Relaxed structures from a DFT study of these cases:
- Al on Ga's site near the interface of amorphous Al2O3 on amorphous InGa3Zn2O8
- Al on Ga's site with added H near the interface of amorphous Al2O3 on amorphous InGa3Zn2O8

They can include metastable forms and reference structures, such as a clean host or a free molecule. Learned potentials proposed many of the starting structures, and made any amorphous part.

A periodic cell (Al52Ga30HIn10O158Zn20, net moment 1 μB), relaxed in r2SCAN:
271
Lattice="11 0 0 0 11 0 0 0 25.3497" pbc="T T T"
Ga 8.387 3.824 0.155
O 7.871 9.36 0.224
O 0.304 9.863 0.258
In 2.554 3.892 0.411
Zn 7.602 0.34 0.714
Zn 3.618 0.672 0.702
O 5.656 7.163 0.756
Ga 9.599 9.06 0.898
Ga 5.584 5.216 0.976
Ga 3.442 7.307 1.023
O 8.948 5.379 1.101
O 5.812 3.193 1.211
O 3.718 5.44 1.179
In 10.975 6.149 1.231
O 1.519 7.682 1.195
O 9.102 2.695 1.455
Zn 0.054 2.833 1.624
O 0.433 0.942 1.713
O 3.005 2.3 1.7
O 3.314 10.099 1.761
Zn 1.469 9.651 1.882
O 9.009 10.518 2.112
O 6.327 0.394 2.203
O 0.777 4.457 2.345
O 9.863 7.756 2.298
Ga 6.076 2.134 2.654
Zn 8.282 6.377 2.655
O 6.014 5.494 2.844
O 3.925 7.79 2.8
Ga 10.345 0.336 3.081
Zn 8.894 3.558 3.099
O 7.273 7.953 3.144
Ga 5.617 7.282 3.363
In 7.29 9.98 3.441
Ga 2.819 2.026 3.485
Ga 3.844 9.874 3.492
O 0.39 9.787 3.577
O 7.376 2.546 3.913
O 4.666 2.567 3.9
Zn 4.71 4.595 3.889
O 0.958 6.727 3.906
Ga 10.677 8.043 3.953
Ga 1.211 4.836 4.111
O 8.974 5.169 4.067
O 2.853 0.362 4.163
O 10.038 1.796 4.198
Zn 2.797 7.146 4.371
O 5.428 9.761 4.406
O 1.721 2.96 4.6
O 3.084 5.207 4.74
O 8.607 10.647 4.935
Ga 8.33 1.484 5.147
O 2.958 8.931 5.07
Zn 1.574 10.337 5.131
O 5.137 7.241 5.197
Ga 5.448 2.506 5.623
O 9.968 7.973 5.622
O 5.987 4.299 5.658
Zn 10.881 2.749 5.756
In 8.059 4.674 5.83
O 0.46 4.697 5.869
Ga 4.63 8.878 6.027
O 6.654 1.214 6.092
O 8.878 2.772 6.447
Zn 4.928 5.839 6.41
In 2.421 3.965 6.606
Zn 10.632 6.327 6.618
In 9.044 9.546 6.7
O 0.472 10.28 6.657
O 4.024 2.53 6.784
O 4.511 10.507 7
O 6.996 9.193 7.267
O 0.984 2.449 7.441
O 8.893 5.776 7.351
Ga 6.296 10.88 7.361
O 1.258 7.021 7.502
H 7.272 6.157 7.653
Ga 0.793 8.736 7.75
Zn 1.437 0.551 7.775
O 3.749 5.167 7.79
O 6.295 6.256 7.795
O 4.16 8.13 7.864
O 8.778 0.254 8.086
In 8.004 2.248 8.439
Ga 4.4 1.964 8.491
O 10.054 8.829 8.459
O 6.092 1.217 8.693
Zn 2.863 6.776 8.709
Ga 3.787 9.888 8.684
O 1.937 9.623 8.843
O 3.105 0.783 8.928
O 7.06 4.059 8.991
Ga 5.371 4.858 9.027
In 6.069 7.998 8.998
Ga 0.34 2.763 9.186
Zn 8.772 5.116 9.2
O 9.609 3.264 9.477
O 0.184 0.914 9.709
O 4.471 3.311 9.74
O 5.361 9.82 9.746
O 1.601 3.985 9.788
Ga 9.533 10.958 9.786
Ga 9.474 7.939 9.949
O 4.834 6.347 10.031
O 7.747 7.366 10.027
O 10.054 6.231 10.25
Zn 1.828 0.091 10.385
Zn 6.264 0.343 10.586
O 8.168 1.05 10.567
O 2.072 6.982 10.611
Ga 3.023 3.37 10.862
O 9.789 9.506 11
In 0.725 5.446 11.137
O 2.922 9.844 11.305
O 2.399 1.776 11.545
In 9.115 2.608 11.658
Zn 7.809 6.326 11.752
Ga 4.407 6.388 11.827
Ga 2.165 8.325 11.905
O 10.961 3.562 11.964
O 5.272 1.082 12.083
O 8.201 4.486 12.148
O 3.478 4.707 12.074
O 6.061 6.931 12.441
Zn 3.648 0.181 12.509
O 10.27 1.105 12.837
Ga 1.053 1.555 12.837
Ga 9.843 9.135 12.861
O 3.466 7.516 12.995
O 8.499 7.856 12.972
O 0.614 8.352 13.009
O 0.604 5.673 13.267
Ga 6.165 1.896 13.425
O 1.954 0.074 13.518
O 8.013 2.142 13.631
Ga 6.745 8.269 13.56
O 5.977 3.711 13.671
Al 0.057 4.076 13.683
Zn 4.094 4.144 13.781
Al 7.819 4.108 13.838
O 6.574 10.066 13.781
O 1.29 2.875 14.066
Al 0.702 7.074 14.278
O 9.72 10.044 14.454
Ga 9.439 0.961 14.598
O 9.55 4.045 14.594
O 7.508 5.624 14.797
Al 3.745 7.524 14.839
O 4.215 5.728 15.017
O 5.521 1.385 15.134
O 5.783 7.636 15.104
O 3.393 9.327 15.097
Al 2.027 10.492 15.154
O 2.094 6.808 15.269
O 10.348 7.298 15.347
Al 6.488 10.868 15.322
O 3.306 3.446 15.509
Al 5.888 5.809 15.628
Al 8.787 6.512 15.739
Al 1.474 2.529 15.844
O 8.082 0.39 15.919
O 10.563 1.918 15.891
Al 2.564 5.149 15.884
O 2.325 0.979 16.041
Al 9.977 9.014 15.965
O 0.71 9.67 16.047
O 0.874 4.297 16.11
O 8.29 8.238 16.089
Al 4.813 2.72 16.178
Al 9.881 3.59 16.393
O 5.851 4.144 16.483
O 5.774 9.826 16.525
Al 6.625 8.234 16.744
Al 4.109 9.387 16.738
O 8.159 2.887 16.945
O 9.046 5.197 16.932
O 4.102 7.672 17.006
O 6.742 6.391 17.179
Al 7.379 4.431 17.362
Al 8.053 1.231 17.484
O 2.715 5.329 17.623
O 4.386 1.964 17.671
O 2.956 10.22 17.651
O 1.627 2.545 17.807
Al 1.206 9.635 17.779
Al 2.762 1.043 17.926
O 10.267 9.125 18.101
O 10.387 3.471 18.218
Al 1.267 4.359 18.239
Al 2.956 6.999 18.16
O 1.489 7.972 18.239
O 6.624 0.632 18.331
O 9.449 0.828 18.496
O 6.941 8.556 18.467
O 0.976 0.212 18.602
Al 0.013 1.818 18.566
O 0.208 5.748 18.569
Al 7.342 6.851 18.934
Al 9.561 5.065 18.955
Al 10.843 7.444 18.957
O 7.601 4.787 19.084
O 9.085 6.876 19.096
Al 5.223 1.567 19.212
Al 6.475 10.08 19.385
Al 9.551 10.256 19.35
O 3.49 0.943 19.677
O 4.827 9.358 19.658
O 3.557 6.826 19.788
O 1.975 4.259 20.023
O 6.054 2.918 20.124
O 6.053 6.449 20.089
O 8.056 10.083 20.235
O 0.561 1.891 20.279
Al 1.085 0.146 20.491
Al 6.239 4.706 20.514
O 5.81 0.468 20.621
Al 5.004 7.838 20.649
O 2.208 9.739 20.593
O 9.887 4.695 20.673
O 0.286 7.491 20.677
Al 3.883 10.477 20.682
Al 3.032 5.492 20.793
O 10.538 10.315 20.78
Al 1.43 3.048 21.21
O 4.461 4.605 21.378
Al 6.66 1.821 21.471
Al 0.154 5.815 21.535
Al 1.837 8.139 21.529
O 6.351 8.571 21.633
O 8.342 2.328 21.944
O 1.912 6.25 21.921
O 3.695 8.204 21.901
Al 7.709 9.56 21.898
O 7.279 4.873 22.022
Al 8.96 4.197 22.12
O 2.79 2.436 22.236
O 1.115 0.375 22.293
O 0.562 4.004 22.374
O 4.029 10.926 22.488
Al 4.224 3.391 22.649
Al 10.729 10.15 22.594
O 9.199 9.036 22.721
O 5.715 2.456 22.836
O 9.882 6.01 22.77
O 7.207 0.084 22.861
Al 2.594 0.815 23.044
O 0.921 8.8 23.037
Al 8.547 1.35 23.44
Al 6.662 5.753 23.442
O 5.089 6.378 23.456
Al 9.335 7.449 23.542
Al 4.301 7.9 23.496
Al 5.479 10.794 23.543
O 10.041 0.458 23.873
O 9.366 3.707 23.886
Al 0.128 3.948 24.04
O 7.667 7.094 24.045
O 5.463 9.133 24.169
O 4.118 3.482 24.414
O 2.203 0.518 24.702
O 2.978 7.991 24.659
O 7.587 1.92 24.836
Al 5.771 2.6 24.759
O 6.707 4.546 24.804
Al 1.148 8.354 24.776
O 5.189 0.867 24.914
O 0.632 2.568 25.028
O 0.987 5.142 25
O 10.353 7.671 24.983
Al 6.665 8.179 25.07
Al 0.484 0.717 25.196

A periodic cell (Al52Ga30HIn10O158Zn20, charge -1), relaxed in r2SCAN:
271
Lattice="11 0 0 0 11 0 0 0 25.3497" pbc="T T T"
Ga 8.348 3.89 0.213
O 7.856 9.374 0.2
O 0.274 9.892 0.263
In 2.498 3.898 0.426
Zn 7.571 0.335 0.718
Zn 3.593 0.672 0.682
O 5.598 7.179 0.723
Ga 9.569 9.085 0.915
Ga 5.528 5.223 0.96
Ga 3.405 7.33 1.007
O 3.668 5.461 1.148
O 8.915 5.452 1.144
O 5.761 3.187 1.194
In 10.95 6.174 1.234
O 1.486 7.712 1.198
O 8.986 2.804 1.575
O 2.961 2.283 1.665
Zn 10.932 2.846 1.69
O 3.279 10.086 1.71
O 0.348 0.96 1.756
Zn 1.42 9.717 1.899
O 8.972 10.546 2.11
O 6.267 0.351 2.172
O 0.769 4.462 2.313
O 9.843 7.785 2.309
Ga 6.026 2.095 2.614
O 5.984 5.493 2.799
Zn 8.272 6.395 2.758
O 3.902 7.806 2.775
O 7.232 7.997 3.075
Ga 10.258 0.367 3.166
Zn 8.742 3.657 3.254
Ga 5.6 7.275 3.314
Ga 2.789 1.995 3.448
Ga 3.829 9.847 3.439
In 7.274 10.011 3.477
O 0.359 9.822 3.601
O 4.619 2.508 3.85
O 7.279 2.487 3.909
Zn 4.738 4.552 3.897
O 0.914 6.71 3.93
Ga 10.675 8.072 3.943
O 2.83 0.323 4.112
Ga 1.246 4.789 4.073
O 9.99 1.903 4.231
O 8.731 5.237 4.291
Zn 2.779 7.123 4.334
O 5.398 9.765 4.389
O 1.721 2.93 4.575
O 3.073 5.196 4.669
O 8.7 10.713 4.883
O 2.938 8.903 5.038
O 5.137 7.215 5.141
Zn 1.584 10.327 5.14
Ga 8.294 1.552 5.181
Ga 5.418 2.402 5.568
O 5.834 4.216 5.61
O 9.988 7.991 5.625
Zn 10.753 2.837 5.837
O 0.492 4.678 5.83
Ga 4.607 8.846 5.968
O 6.644 1.125 6.068
In 7.78 4.888 6.137
Zn 4.846 5.857 6.403
Zn 10.868 6.384 6.445
O 8.748 2.907 6.483
In 2.442 3.873 6.556
O 3.992 2.38 6.746
In 9.194 9.647 6.695
O 0.575 10.266 6.736
O 4.553 10.43 7.005
O 7.155 9.164 7.228
O 0.954 2.453 7.443
Ga 6.338 10.798 7.366
O 9.205 5.843 7.485
O 1.384 7.034 7.484
O 6.417 6.007 7.585
H 8.745 6.69 7.592
Zn 1.544 0.604 7.744
O 3.713 5.077 7.755
O 4.258 8.03 7.774
Ga 0.882 8.722 7.835
O 8.918 0.287 8.09
Ga 4.45 1.892 8.459
In 8.051 2.226 8.481
O 10.12 8.778 8.477
O 6.144 1.146 8.686
Zn 2.959 6.707 8.685
Ga 3.887 9.764 8.695
In 6.223 7.816 8.784
O 3.157 0.7 8.915
Ga 5.486 4.815 8.916
O 2.065 9.455 8.984
O 7.173 4.021 9.101
Ga 0.395 2.742 9.229
Zn 8.808 5.12 9.415
O 9.671 3.252 9.523
O 4.553 3.269 9.671
O 5.508 9.669 9.662
O 0.267 0.891 9.769
O 1.677 3.95 9.805
Ga 9.603 10.954 9.817
O 4.942 6.294 9.926
O 7.883 7.181 9.924
Ga 9.581 7.903 10
O 10.241 6.236 10.322
Zn 1.913 0.03 10.38
Zn 6.303 0.234 10.57
O 8.206 1.013 10.579
O 2.355 6.929 10.715
Ga 3.133 3.326 10.823
O 9.816 9.483 11.026
In 0.897 5.412 11.183
O 3.033 9.848 11.372
O 2.473 1.766 11.56
In 9.142 2.596 11.659
Ga 4.315 6.439 11.686
Zn 7.739 6.323 11.758
O 5.327 1.069 12.05
O 0.013 3.529 11.985
O 3.506 4.694 12.034
Ga 2.223 8.361 11.967
O 8.242 4.5 12.151
O 5.998 6.981 12.359
Zn 3.679 0.236 12.547
Ga 1.069 1.581 12.805
O 10.285 1.1 12.855
Ga 9.839 9.109 12.88
O 8.464 7.856 12.963
O 0.633 8.338 13.018
O 3.479 7.501 13.051
O 0.674 5.648 13.303
Ga 6.188 1.904 13.398
O 1.955 0.09 13.522
Ga 6.693 8.276 13.514
O 8.032 2.155 13.641
O 5.997 3.718 13.665
Al 0.075 4.065 13.694
Al 7.84 4.11 13.834
Zn 4.122 4.192 13.756
O 6.562 10.07 13.773
O 1.29 2.857 14.09
Al 0.732 7.065 14.292
O 9.72 10.033 14.465
Ga 9.456 0.959 14.601
O 9.567 4.058 14.605
O 7.513 5.625 14.791
Al 3.755 7.524 14.862
O 4.22 5.726 15.044
O 5.524 1.392 15.113
O 5.788 7.635 15.096
O 3.391 9.334 15.116
Al 2.026 10.5 15.151
O 2.103 6.814 15.317
O 10.355 7.296 15.333
Al 6.486 10.874 15.308
O 3.313 3.45 15.504
Al 5.898 5.808 15.626
Al 8.794 6.512 15.729
O 8.078 0.394 15.913
O 10.564 1.917 15.917
Al 1.482 2.528 15.854
Al 2.578 5.143 15.897
Al 9.984 9.009 15.969
O 2.329 0.977 16.055
O 0.884 4.296 16.136
O 8.303 8.23 16.106
O 0.713 9.675 16.054
Al 4.816 2.72 16.164
Al 9.883 3.594 16.4
O 5.859 4.141 16.479
O 5.777 9.832 16.517
Al 6.628 8.238 16.735
Al 4.111 9.399 16.749
O 9.042 5.203 16.934
O 8.161 2.89 16.953
O 4.112 7.683 17.019
O 6.735 6.393 17.179
Al 7.378 4.434 17.364
Al 8.048 1.231 17.479
O 2.72 5.328 17.64
O 4.392 1.968 17.664
O 2.961 10.225 17.672
O 1.63 2.548 17.817
Al 1.212 9.643 17.784
Al 2.766 1.05 17.93
O 10.265 9.129 18.104
O 10.384 3.48 18.225
Al 1.255 4.366 18.235
Al 2.954 7.004 18.16
O 1.487 7.978 18.241
O 6.62 0.635 18.331
O 9.441 0.83 18.493
O 6.928 8.562 18.464
O 0.968 0.217 18.604
Al 0.007 1.822 18.557
O 0.197 5.76 18.564
Al 7.33 6.858 18.932
Al 9.552 5.077 18.958
Al 10.836 7.454 18.956
O 7.592 4.798 19.085
O 9.075 6.887 19.097
Al 5.223 1.576 19.212
Al 9.541 10.26 19.349
Al 6.464 10.084 19.387
O 3.49 0.958 19.677
O 4.812 9.37 19.659
O 3.542 6.836 19.795
O 1.939 4.273 20.037
O 6.051 2.928 20.125
O 6.04 6.46 20.087
O 8.046 10.09 20.231
O 0.54 1.9 20.275
Al 1.063 0.157 20.491
Al 6.224 4.717 20.517
O 5.805 0.48 20.623
O 2.188 9.753 20.591
O 9.869 4.714 20.677
O 0.275 7.505 20.676
Al 4.988 7.847 20.652
Al 3.864 10.488 20.68
Al 3.009 5.5 20.795
O 10.521 10.323 20.782
Al 1.387 3.062 21.222
O 4.44 4.607 21.366
Al 6.65 1.835 21.481
Al 0.131 5.834 21.54
Al 1.817 8.157 21.536
O 6.336 8.59 21.623
O 1.89 6.257 21.928
O 3.674 8.225 21.899
Al 7.692 9.579 21.897
O 8.329 2.351 21.967
O 7.261 4.89 22.025
Al 8.948 4.226 22.141
O 2.758 2.458 22.237
O 1.093 0.394 22.287
O 0.502 3.998 22.393
O 4 10.946 22.483
Al 10.707 10.175 22.601
Al 4.197 3.408 22.653
O 9.178 9.057 22.722
O 5.694 2.479 22.835
O 9.852 6.041 22.762
O 7.183 0.104 22.855
Al 2.563 0.838 23.047
O 0.897 8.823 23.038
Al 6.637 5.768 23.444
O 5.061 6.385 23.417
Al 8.518 1.365 23.46
Al 4.274 7.907 23.496
Al 5.454 10.803 23.532
Al 9.306 7.473 23.55
O 10.016 0.478 23.874
O 9.314 3.767 23.928
O 7.637 7.11 24.043
Al 0.08 3.964 24.067
O 5.44 9.143 24.156
O 4.081 3.496 24.413
O 2.941 8.006 24.643
O 2.151 0.56 24.7
Al 5.741 2.608 24.76
O 6.676 4.572 24.814
Al 1.116 8.382 24.785
O 5.155 0.878 24.892
O 7.568 1.925 24.858
O 0.954 5.17 24.99
O 10.327 7.698 24.985
O 0.549 2.592 25.076
Al 6.639 8.196 25.076
Al 0.439 0.748 25.231

A periodic cell (Al52Ga30HIn10O158Zn20, charge -1), relaxed in r2SCAN:
271
Lattice="11 0 0 0 11 0 0 0 25.3497" pbc="T T T"
Ga 8.386 3.908 0.248
O 7.912 9.377 0.223
O 0.334 9.908 0.274
In 2.524 3.89 0.455
Zn 7.623 0.337 0.702
Zn 3.65 0.67 0.699
O 5.597 7.176 0.668
Ga 9.636 9.074 0.934
Ga 5.556 5.22 0.975
Ga 3.492 7.339 0.996
O 9.013 5.483 1.079
O 5.851 3.184 1.232
O 3.703 5.458 1.162
O 1.56 7.723 1.171
In 0.042 6.184 1.257
O 0.404 1.008 1.732
O 3.062 2.285 1.68
O 8.959 2.83 1.657
Zn 10.901 2.874 1.688
O 3.384 10.063 1.704
Zn 1.531 9.686 1.871
O 9.052 10.54 2.131
O 6.336 0.364 2.159
O 0.85 4.429 2.289
O 9.926 7.787 2.345
Ga 6.106 2.093 2.661
Zn 8.345 6.36 2.718
O 6.042 5.52 2.795
O 3.972 7.799 2.784
O 7.275 7.985 2.943
Ga 10.386 0.349 3.127
Zn 8.736 3.524 3.436
Ga 5.663 7.296 3.356
In 7.342 9.988 3.409
Ga 2.922 2.018 3.469
Ga 3.914 9.819 3.453
O 0.479 9.819 3.558
O 1.071 6.694 3.781
O 4.726 2.57 3.897
Zn 4.833 4.596 3.942
Ga 10.849 8.053 3.944
Ga 1.33 4.796 4.047
O 2.951 0.331 4.077
O 7.297 2.326 4.084
O 8.797 5.211 4.229
O 10.002 1.761 4.261
Zn 2.878 7.146 4.396
O 5.503 9.74 4.37
O 1.795 2.922 4.556
O 3.15 5.198 4.698
O 8.604 10.491 5.009
O 3.068 8.929 5.066
Zn 1.711 10.357 5.119
O 5.178 7.216 5.177
Ga 8.386 1.325 5.359
Ga 5.666 2.526 5.591
O 5.991 4.369 5.617
H 7.867 7.425 5.641
O 10.385 8.009 5.692
Zn 10.758 2.864 5.849
O 0.559 4.668 5.772
In 7.707 5.626 6.049
Ga 4.809 8.92 6.043
O 6.708 1.191 6.311
In 2.483 3.857 6.515
Zn 4.755 5.892 6.457
O 9.011 2.524 6.626
In 8.742 9.025 6.554
O 0.595 10.389 6.602
O 4.144 2.517 6.715
Zn 10.802 6.218 6.652
O 4.547 10.53 7.036
O 6.721 9.055 7.142
O 1.022 2.494 7.452
O 9.198 5.635 7.458
O 1.298 7.071 7.507
Ga 0.734 8.784 7.588
Ga 6.365 10.828 7.619
Zn 1.508 0.606 7.701
O 6.242 6.059 7.74
O 3.594 5.126 7.773
O 4.135 8.077 7.832
O 8.394 0.018 8.17
O 9.971 8.789 8.324
Ga 4.373 1.929 8.433
In 7.954 2.229 8.441
Ga 3.76 9.829 8.632
Zn 2.8 6.754 8.721
O 6.032 1.253 8.836
O 1.905 9.534 8.82
O 3.066 0.759 8.899
In 6.016 7.828 8.915
Ga 5.38 4.821 8.966
Ga 0.296 2.721 9.166
O 7.05 3.987 9.158
Zn 8.699 5.078 9.2
O 9.585 3.207 9.539
O 0.083 0.846 9.618
O 5.417 9.779 9.634
O 4.385 3.314 9.654
Ga 9.412 10.903 9.747
O 1.509 3.952 9.841
Ga 9.462 7.899 9.845
O 4.789 6.287 10.017
O 7.714 7.413 10.006
Zn 1.726 10.98 10.282
O 9.953 6.215 10.362
Zn 6.227 0.303 10.619
O 8.144 1.005 10.635
O 2.018 6.91 10.631
Ga 2.986 3.344 10.821
O 9.8 9.453 10.929
In 0.644 5.392 11.178
O 2.88 9.815 11.269
O 2.347 1.723 11.466
In 9.104 2.601 11.659
Zn 7.842 6.316 11.703
Ga 4.408 6.333 11.814
Ga 2.151 8.281 11.872
O 5.235 1.055 12.11
O 10.939 3.531 12.079
O 3.487 4.647 12.065
O 8.167 4.466 12.154
Zn 3.57 0.194 12.443
O 6.064 6.883 12.429
O 10.243 1.054 12.811
Ga 1.012 1.545 12.774
Ga 9.833 9.114 12.797
O 3.468 7.49 12.97
O 8.493 7.838 12.962
O 0.602 8.337 12.991
O 0.631 5.649 13.293
Ga 6.152 1.87 13.434
O 1.914 0.056 13.497
Ga 6.736 8.236 13.535
O 7.998 2.117 13.643
O 5.96 3.682 13.711
Al 0.125 4.062 13.829
Zn 4.071 4.103 13.778
Al 7.809 4.094 13.839
O 6.575 10.033 13.785
O 1.356 2.794 14.034
Al 0.701 7.071 14.266
O 9.698 10.02 14.405
Ga 9.429 0.943 14.569
O 9.522 4.031 14.605
O 7.492 5.607 14.809
Al 3.74 7.514 14.805
O 4.196 5.711 15.008
O 5.769 7.619 15.096
O 3.376 9.31 15.098
Al 2.011 10.482 15.13
O 5.526 1.362 15.155
O 2.091 6.827 15.27
O 10.34 7.286 15.331
Al 6.489 10.842 15.32
O 3.305 3.433 15.529
Al 5.87 5.796 15.627
Al 8.782 6.497 15.73
Al 1.5 2.514 15.812
O 8.088 0.363 15.922
O 10.559 1.91 15.876
O 0.84 4.301 15.889
Al 2.537 5.147 15.856
Al 9.96 9.006 15.899
O 2.324 0.955 16.046
O 0.681 9.674 16.041
O 8.287 8.225 16.092
Al 4.818 2.707 16.183
Al 9.857 3.575 16.381
O 5.84 4.14 16.504
O 5.763 9.809 16.524
Al 6.613 8.221 16.744
Al 4.094 9.367 16.735
O 9.043 5.196 16.94
O 8.152 2.881 16.959
O 4.109 7.655 17.022
O 6.733 6.384 17.185
Al 7.373 4.434 17.368
Al 8.05 1.218 17.48
O 2.657 5.314 17.603
O 4.386 1.956 17.681
O 2.949 10.204 17.658
O 1.631 2.58 17.771
Al 1.19 9.634 17.775
Al 2.763 1.032 17.919
O 10.408 3.486 18.2
Al 2.944 6.984 18.153
O 1.487 7.968 18.231
O 10.289 9.135 18.151
O 6.625 0.625 18.336
Al 1.282 4.351 18.339
O 9.455 0.839 18.493
Al 0.018 1.825 18.543
O 6.938 8.553 18.469
O 0.988 0.233 18.587
O 0.215 5.748 18.593
Al 7.342 6.851 18.935
Al 9.557 5.075 18.956
Al 10.843 7.456 18.965
O 7.606 4.79 19.09
O 9.087 6.881 19.092
Al 5.227 1.565 19.224
Al 6.476 10.073 19.396
Al 9.563 10.275 19.363
O 3.482 0.944 19.685
O 4.82 9.363 19.651
O 3.557 6.808 19.78
O 6.068 2.916 20.136
O 1.986 4.258 20.066
O 6.058 6.45 20.096
O 8.066 10.099 20.233
O 0.577 1.92 20.256
Al 1.1 0.172 20.483
Al 6.247 4.707 20.533
O 5.811 0.471 20.63
Al 5.011 7.843 20.641
O 2.199 9.749 20.59
O 9.885 4.718 20.681
O 0.286 7.509 20.686
Al 3.879 10.473 20.687
Al 3.046 5.501 20.824
O 10.545 10.361 20.793
Al 1.419 3.046 21.253
O 4.47 4.6 21.384
Al 6.677 1.819 21.491
Al 0.146 5.839 21.544
Al 1.835 8.161 21.536
O 6.362 8.604 21.6
O 1.907 6.261 21.93
O 3.7 8.223 21.885
Al 7.723 9.584 21.899
O 8.362 2.356 21.96
O 7.293 4.888 22.036
Al 8.974 4.216 22.148
O 1.134 0.421 22.282
O 2.799 2.47 22.265
O 0.519 3.996 22.396
O 4.029 10.94 22.491
Al 10.741 10.194 22.604
Al 4.242 3.414 22.685
O 9.21 9.064 22.726
O 7.22 0.123 22.846
O 9.887 6.039 22.786
O 5.734 2.476 22.852
O 0.932 8.842 23.036
Al 2.605 0.844 23.055
O 5.102 6.389 23.372
Al 8.57 1.395 23.463
Al 6.675 5.774 23.455
Al 4.328 7.917 23.481
Al 5.493 10.816 23.531
Al 9.347 7.481 23.567
O 10.061 0.492 23.878
O 9.341 3.748 23.94
Al 0.107 3.991 24.075
O 7.674 7.122 24.051
O 5.501 9.153 24.141
O 4.134 3.499 24.447
O 2.998 8.022 24.626
O 2.201 0.581 24.711
Al 5.792 2.609 24.788
O 6.713 4.583 24.833
Al 1.172 8.393 24.777
O 5.207 0.878 24.901
O 7.621 1.929 24.869
O 1.007 5.185 24.986
O 10.378 7.719 24.993
O 0.581 2.616 25.083
Al 6.683 8.21 25.087
Al 0.491 0.766 25.234
